Relaxed structures: P63/mmc Zr2InN(0001) on F-43m ZnSe(110)

10 cells of Zr2InN(0001) on 4 of ZnSe(110), with [1-100] along [001]; the film is strained by −0.8% and −2.8% in the plane and +1.3% along its normal. The learned potential PET-MAD placed the film on the substrate, for up to three pairs of terminations. DFT then relaxed up to 6 Å on each side of the interface, with the rest of the substrate held and the rest of the film rigid, and the same atoms of each slab alone.

The interface (20 In, 20 N, 40 Se, 40 Zn and 40 Zr atoms), relaxed in r2SCAN+rVV10:
160
Lattice="0 5.6447 0 -15.9657 0 0 0 0 46.08" pbc="T T F"
Se -11.977 4.357 6.501
Se -7.986 4.357 6.501
Se -3.995 4.357 6.501
Se -0.003 4.357 6.501
Zn -13.975 3.236 7.133
Zn -9.983 3.236 7.133
Zn -5.992 3.236 7.133
Zn -2 3.236 7.133
Zn -11.973 5.633 8.569
Zn -7.982 5.633 8.569
Zn -3.991 5.633 8.569
Zn 0.001 5.633 8.569
Se -13.971 1.408 8.671
Se -9.979 1.408 8.671
Se -5.988 1.408 8.671
Se -1.996 1.408 8.671
Se -11.974 4.252 10.626
Se -7.982 4.252 10.626
Se -3.991 4.252 10.626
Se 0 4.252 10.626
Zn -13.969 2.833 10.669
Zn -9.977 2.833 10.669
Zn -5.986 2.833 10.669
Zn -1.994 2.833 10.669
Zn -11.974 0 12.639
Zn -7.983 0 12.639
Zn -3.991 0 12.639
Zn 0 0 12.639
Se -13.97 1.411 12.639
Se -9.979 1.411 12.639
Se -5.987 1.411 12.639
Se -1.996 1.411 12.639
Zn -13.97 2.822 14.635
Zn -9.979 2.822 14.635
Zn -5.987 2.822 14.635
Zn -1.996 2.822 14.635
Se -11.974 4.234 14.635
Se -7.983 4.234 14.635
Se -3.991 4.234 14.635
Se 0 4.234 14.635
Zn -11.974 0 16.63
Zn -7.983 0 16.63
Zn -3.991 0 16.63
Zn 0 0 16.63
Se -13.97 1.411 16.63
Se -9.979 1.411 16.63
Se -5.987 1.411 16.63
Se -1.996 1.411 16.63
Zn -13.97 2.822 18.626
Zn -9.979 2.822 18.626
Zn -5.987 2.822 18.626
Zn -1.996 2.822 18.626
Se -11.974 4.234 18.626
Se -7.983 4.234 18.626
Se -3.991 4.234 18.626
Se 0 4.234 18.626
Zn -11.973 0.106 20.527
Zn -15.962 0.018 20.599
Zn -7.985 0.017 20.6
Se -5.982 1.377 20.616
Se -1.998 1.38 20.619
Zn -3.989 5.643 20.602
Se -13.985 1.457 20.659
Se -9.961 1.457 20.659
Se -3.991 4.104 22.496
Se -7.924 4.197 22.543
Se -0.056 4.203 22.545
Se -11.972 4.411 22.52
Zn -13.929 2.959 22.598
Zn -10.018 2.956 22.601
Zn -5.987 2.706 22.657
Zn -1.993 2.711 22.663
Zn -4.002 4.571 24.822
Zn -11.977 5.308 24.786
Se -5.869 1.597 24.918
Se -2.127 1.6 24.92
Zn -7.847 4.838 24.858
Zn -0.102 4.866 24.855
Se -13.816 2.283 24.971
Se -10.138 2.278 24.974
Zr -4.001 0.669 26.922
Zr -11.985 3.355 26.921
Zr -13.587 0.543 27.017
Zr -10.384 0.543 27.021
Zr -5.625 3.427 27.001
Zr -2.377 3.427 27.003
Zr -7.202 0.602 27.066
Zr -0.802 0.599 27.068
Zr -15.145 3.435 27.051
Zr -8.825 3.438 27.053
N -4.001 2.508 28.248
N -13.563 2.429 28.297
N -10.407 2.43 28.298
N -7.199 2.492 28.291
N -0.805 2.49 28.291
N -15.173 5.297 28.346
N -11.985 5.273 28.32
N -8.796 5.299 28.346
N -5.597 5.331 28.254
N -2.407 5.33 28.256
Zr -5.583 1.543 29.54
Zr -2.421 1.542 29.541
Zr -4.003 4.376 29.523
Zr -15.187 1.533 29.575
Zr -11.985 1.528 29.562
Zr -8.782 1.533 29.576
Zr -13.576 4.333 29.558
Zr -10.393 4.334 29.558
Zr -7.179 4.35 29.567
Zr -0.825 4.349 29.567
In -13.582 0.577 32.055
In -10.389 0.577 32.055
In -7.195 0.577 32.055
In -4.002 0.577 32.055
In -0.809 0.577 32.055
In -15.178 3.399 32.055
In -11.985 3.399 32.055
In -8.792 3.399 32.055
In -5.599 3.399 32.055
In -2.406 3.399 32.055
Zr -15.178 1.529 34.547
Zr -11.985 1.529 34.547
Zr -8.792 1.529 34.547
Zr -5.599 1.529 34.547
Zr -2.405 1.529 34.547
Zr -13.582 4.351 34.547
Zr -10.388 4.351 34.547
Zr -7.195 4.351 34.547
Zr -4.002 4.351 34.547
Zr -0.809 4.351 34.547
N -13.582 2.469 35.838
N -10.389 2.469 35.838
N -7.195 2.469 35.838
N -4.002 2.469 35.838
N -0.809 2.469 35.838
N -15.178 5.292 35.838
N -11.985 5.292 35.838
N -8.792 5.292 35.838
N -5.599 5.292 35.838
N -2.406 5.292 35.838
Zr -13.583 0.59 37.088
Zr -10.39 0.59 37.088
Zr -7.197 0.59 37.088
Zr -4.004 0.59 37.088
Zr -0.811 0.59 37.088
Zr -15.18 3.413 37.088
Zr -11.987 3.413 37.088
Zr -8.794 3.413 37.088
Zr -5.601 3.413 37.088
Zr -2.407 3.413 37.088
In -15.183 1.529 39.614
In -11.99 1.529 39.614
In -8.797 1.529 39.614
In -5.604 1.529 39.614
In -2.411 1.529 39.614
In -13.587 4.351 39.614
In -10.394 4.351 39.614
In -7.201 4.351 39.614
In -4.007 4.351 39.614
In -0.814 4.351 39.614

The strained slab of P63/mmc Zr2InN(0001) alone (20 In, 20 N and 40 Zr atoms), relaxed in r2SCAN+rVV10:
80
Lattice="0 5.6447 0 -15.9657 0 0 0 0 25.6" pbc="T T F"
Zr -13.584 0.603 6.517
Zr -10.391 0.603 6.517
Zr -7.198 0.603 6.517
Zr -4.005 0.603 6.517
Zr -0.812 0.603 6.517
Zr -15.181 3.426 6.517
Zr -11.988 3.426 6.517
Zr -8.795 3.426 6.517
Zr -5.602 3.426 6.517
Zr -2.409 3.426 6.517
N -13.585 2.487 7.787
N -10.391 2.487 7.787
N -7.198 2.487 7.787
N -4.005 2.487 7.787
N -0.812 2.487 7.787
N -15.181 5.31 7.787
N -11.988 5.31 7.787
N -8.795 5.31 7.787
N -5.602 5.31 7.787
N -2.409 5.31 7.787
Zr -15.181 1.547 9.033
Zr -11.988 1.547 9.033
Zr -8.795 1.547 9.033
Zr -5.602 1.547 9.033
Zr -2.409 1.547 9.033
Zr -13.585 4.369 9.033
Zr -10.391 4.369 9.033
Zr -7.198 4.369 9.033
Zr -4.005 4.369 9.033
Zr -0.812 4.369 9.033
In -13.585 0.593 11.53
In -10.392 0.593 11.53
In -7.198 0.593 11.53
In -4.005 0.593 11.53
In -0.812 0.593 11.53
In -15.181 3.415 11.53
In -11.988 3.415 11.53
In -8.795 3.415 11.53
In -5.602 3.415 11.53
In -2.409 3.415 11.53
Zr -15.181 1.544 14.022
Zr -11.988 1.544 14.022
Zr -8.795 1.544 14.022
Zr -5.602 1.544 14.022
Zr -2.409 1.544 14.022
Zr -13.585 4.367 14.022
Zr -10.392 4.367 14.022
Zr -7.198 4.367 14.022
Zr -4.005 4.367 14.022
Zr -0.812 4.367 14.022
N -13.585 2.485 15.312
N -10.392 2.485 15.312
N -7.198 2.485 15.312
N -4.005 2.485 15.312
N -0.812 2.485 15.312
N -15.181 5.307 15.312
N -11.988 5.307 15.312
N -8.795 5.307 15.312
N -5.602 5.307 15.312
N -2.409 5.307 15.312
Zr -13.586 0.606 16.563
Zr -10.393 0.606 16.563
Zr -7.2 0.606 16.563
Zr -4.007 0.606 16.563
Zr -0.814 0.606 16.563
Zr -15.183 3.429 16.563
Zr -11.99 3.429 16.563
Zr -8.797 3.429 16.563
Zr -5.604 3.429 16.563
Zr -2.41 3.429 16.563
In -15.187 1.545 19.088
In -11.993 1.545 19.088
In -8.8 1.545 19.088
In -5.607 1.545 19.088
In -2.414 1.545 19.088
In -13.59 4.367 19.088
In -10.397 4.367 19.088
In -7.204 4.367 19.088
In -4.01 4.367 19.088
In -0.817 4.367 19.088
